Relaxed crystal structures

Ca3Si8P14 (P21/c), relaxed in HSE06:
{"group": "P2_1/c", "cell": {"a": 12.165, "b": 13.533, "c": 6.236, "beta": 90.84}, "sites": [["Ca", "2a", 0, 0, 0], ["Ca", "4e", 0.3322, 0.1544, 0.8259], ["Si", "4e", 0.083, 0.1869, 0.4641], ["Si", "4e", 0.1114, 0.6855, 0.0406], ["Si", "4e", 0.3478, 0.5464, 0.8825], ["Si", "4e", 0.3498, 0.6881, 0.3815], ["P", "4e", 0.1415, 0.0533, 0.6425], ["P", "4e", 0.1451, 0.1783, 0.1293], ["P", "4e", 0.1631, 0.5466, 0.872], ["P", "4e", 0.1671, 0.6735, 0.3864], ["P", "4e", 0.4093, 0.1038, 0.2892], ["P", "4e", 0.4176, 0.5535, 0.2228], ["P", "4e", 0.4245, 0.6793, 0.7151]]}

KCaSiS3 (C2/m), relaxed in HSE06:
{"group": "C2/m", "cell": {"a": 6.718, "b": 11.535, "c": 8.47, "beta": 106.83}, "sites": [["Ca", "4g", 0, 0.3337, 0], ["K", "4h", 0, 0.1797, 0.5], ["Si", "4i", 0.0521, 0, 0.1402], ["S", "4i", 0.7746, 0, 0.2162], ["S", "8j", 0.231, 0.1546, 0.2124]]}

KCaSiH3Br2 (Pna21), relaxed in HSE06:
{"group": "Pna2_1", "cell": {"a": 8.046, "b": 7.801, "c": 12.13}, "sites": [["K", "4a", 0.0378, 0.9566, 0.243], ["Ca", "4a", 0.4701, 0.0025, 0.0119], ["Br", "4a", 0.2641, 0.7058, 0.0773], ["Br", "4a", 0.3573, 0.6703, 0.489], ["Si", "4a", 0.4752, 0.0649, 0.2626], ["H", "4a", 0.5834, 0.9288, 0.3178], ["H", "4a", 0.5532, 0.2121, 0.3276], ["H", "4a", 0.3329, 0.0425, 0.3447]]}

K2CaSiS4 (Pc), relaxed in HSE06:
{"group": "Pn", "cell": {"a": 11.105, "b": 6.529, "c": 5.992, "beta": 89}, "sites": [["Si", "2a", 0, 0.8169, 0], ["Ca", "2a", 0.2533, 0.2712, -0.0953], ["K", "2a", 0.5132, 0.7071, -0.0837], ["K", "2a", 0.7568, 0.2285, -0.0976], ["S", "2a", 0.9889, 0.7955, 0.3524], ["S", "2a", 0.0242, 0.1308, 0.914], ["S", "2a", 0.1613, 0.6631, 0.8904], ["S", "2a", 0.824, 0.7187, 0.8913]]}

KNaCaSiS4 (P21212), relaxed in HSE06:
{"group": "P2_12_12", "cell": {"a": 6.957, "b": 6.783, "c": 7.975}, "sites": [["Si", "2a", 0, 0, 0.2396], ["K", "2a", 0, 0, 0.7307], ["Ca", "2b", 0, 0.5, 0.1266], ["Na", "2b", 0, 0.5, 0.6211], ["S", "4c", 0.142, 0.2232, 0.3792], ["S", "4c", 0.7867, 0.1519, 0.0951]]}

Na2CaSiS4 (P21212), relaxed in HSE06:
{"group": "P2_12_12", "cell": {"a": 6.896, "b": 6.763, "c": 7.52}, "sites": [["Si", "2a", 0, 0, 0.2436], ["Na", "2a", 0, 0, 0.7224], ["Ca", "2b", 0, 0.5, 0.1452], ["Na", "2b", 0, 0.5, 0.6452], ["S", "4c", 0.1476, 0.2169, 0.3972], ["S", "4c", 0.7905, 0.1548, 0.0866]]}

KNa3Ca2Si2S8 (P2), relaxed in HSE06:
{"group": "P2", "cell": {"a": 6.756, "b": 7.901, "c": 6.871, "beta": 90.56}, "sites": [["Si", "1a", 0, 0.242, 0], ["Si", "1d", 0.5, 0.7608, 0.5], ["K", "1a", 0, 0.7314, 0], ["Na", "1d", 0.5, 0.3159, 0.5], ["Ca", "1c", 0.5, 0.133, 0], ["Ca", "1b", 0, 0.8713, 0.5], ["Na", "1c", 0.5, 0.6276, 0], ["Na", "1b", 0, 0.3672, 0.5], ["S", "2e", 0.225, 0.3827, 0.147], ["S", "2e", 0.2796, 0.6149, 0.6417], ["S", "2e", 0.1532, 0.0993, 0.7831], ["S", "2e", 0.3467, 0.9066, 0.2851]]}

KNaCaSiS4 (P2), relaxed in HSE06:
{"group": "P2", "cell": {"a": 6.832, "b": 8.092, "c": 7.012, "beta": 91.77}, "sites": [["Si", "1a", 0, 0.235, 0], ["Si", "1d", 0.5, 0.7786, 0.5], ["K", "1a", 0, 0.7318, 0], ["Na", "1d", 0.5, 0.3554, 0.5], ["Ca", "1c", 0.5, 0.1285, 0], ["Ca", "1b", 0, 0.8775, 0.5], ["Na", "1c", 0.5, 0.6233, 0], ["K", "1b", 0, 0.3602, 0.5], ["S", "2e", 0.2305, 0.3783, 0.1308], ["S", "2e", 0.2874, 0.6335, 0.6411], ["S", "2e", 0.1485, 0.0899, 0.794], ["S", "2e", 0.3408, 0.9172, 0.2895]]}

KNaCaSiS4 (P21), relaxed in HSE06:
{"group": "P2_1", "cell": {"a": 6.81, "b": 16.514, "c": 6.934, "beta": 91.78}, "sites": [["Si", "2a", 0.0372, 0.1175, -0.0287], ["Si", "2a", 0.5539, 0.893, 0.4743], ["K", "2a", -0.0043, 0.8589, -0.0403], ["Na", "2a", 0.422, 0.1822, 0.5172], ["Ca", "2a", 0.5361, 0.0606, -0.0229], ["Ca", "2a", 0.0573, 0.943, 0.4686], ["Na", "2a", 0.5019, 0.8033, 0.0201], ["K", "2a", -0.0704, 0.1776, 0.4541], ["S", "2a", 0.2594, 0.1817, 0.1319], ["S", "2a", 0.7963, 0.1914, 0.8758], ["S", "2a", 0.3441, 0.8268, 0.6352], ["S", "2a", 0.7766, 0.8178, 0.3602], ["S", "2a", 0.1937, 0.0653, 0.7371], ["S", "2a", 0.9019, 0.0308, 0.1513], ["S", "2a", 0.3864, 0.9428, 0.2363], ["S", "2a", 0.7024, 0.9787, 0.6523]]}

K2CaSi4 (Pmmn), relaxed in HSE06:
{"group": "Pmmn", "origin": 2, "cell": {"a": 6.102, "b": 6.612, "c": 10.057}, "sites": [["K", "2a", 0.25, 0.25, 0.0802], ["K", "2b", 0.25, 0.75, 0.7135], ["Ca", "2a", 0.25, 0.25, 0.5711], ["Si", "4e", 0.25, 0.5697, 0.3635], ["Si", "4f", 0.5554, 0.25, 0.8083]]}

KNaCaSiS4 (I212121), relaxed in HSE06:
{"group": "I2_12_12_1", "cell": {"a": 9.802, "b": 9.762, "c": 7.801}, "sites": [["Si", "4c", 0, 0.25, 0.1254], ["K", "4c", 0, 0.25, 0.6245], ["Ca", "4a", 0.7807, 0, 0.25], ["Na", "4b", 0.25, 0.0288, 0], ["S", "8d", 0.1757, 0.2166, 0.2789], ["S", "8d", 0.0409, 0.429, 0.9733]]}

KNaCaSiS4 (Cc), relaxed in HSE06:
{"group": "Cc", "cell": {"a": 7.832, "b": 13.784, "c": 8.162, "beta": 121.63}, "sites": [["Si", "4a", 0.875, 0.8754, 0.75], ["K", "4a", 0.3819, 0.8672, 0.7648], ["Ca", "4a", 0.2477, 0.8624, 0.2302], ["Na", "4a", 0.7648, 0.8938, 0.2986], ["S", "4a", 0.1091, 0.9808, 0.8969], ["S", "4a", 0.9519, 0.7659, 0.6171], ["S", "4a", 0.8411, 0.8052, 0.9664], ["S", "4a", 0.6084, 0.9476, 0.5434]]}
